Relaxed crystal structures

Sr3Si2As4 (C2/c), relaxed in r2SCAN+rVV10:
{"group": "C2/c", "cell": {"a": 9.197, "b": 16.824, "c": 7.373, "beta": 122.49}, "sites": [["Sr", "4e", 0, 0.0582, 0.25], ["Sr", "4e", 0, 0.5655, 0.25], ["Sr", "4e", 0, 0.8136, 0.25], ["Si", "8f", 0.1514, 0.3209, 0.3441], ["As", "8f", 0.245, 0.4334, 0.2523], ["As", "8f", 0.2467, 0.1968, 0.2816]]}
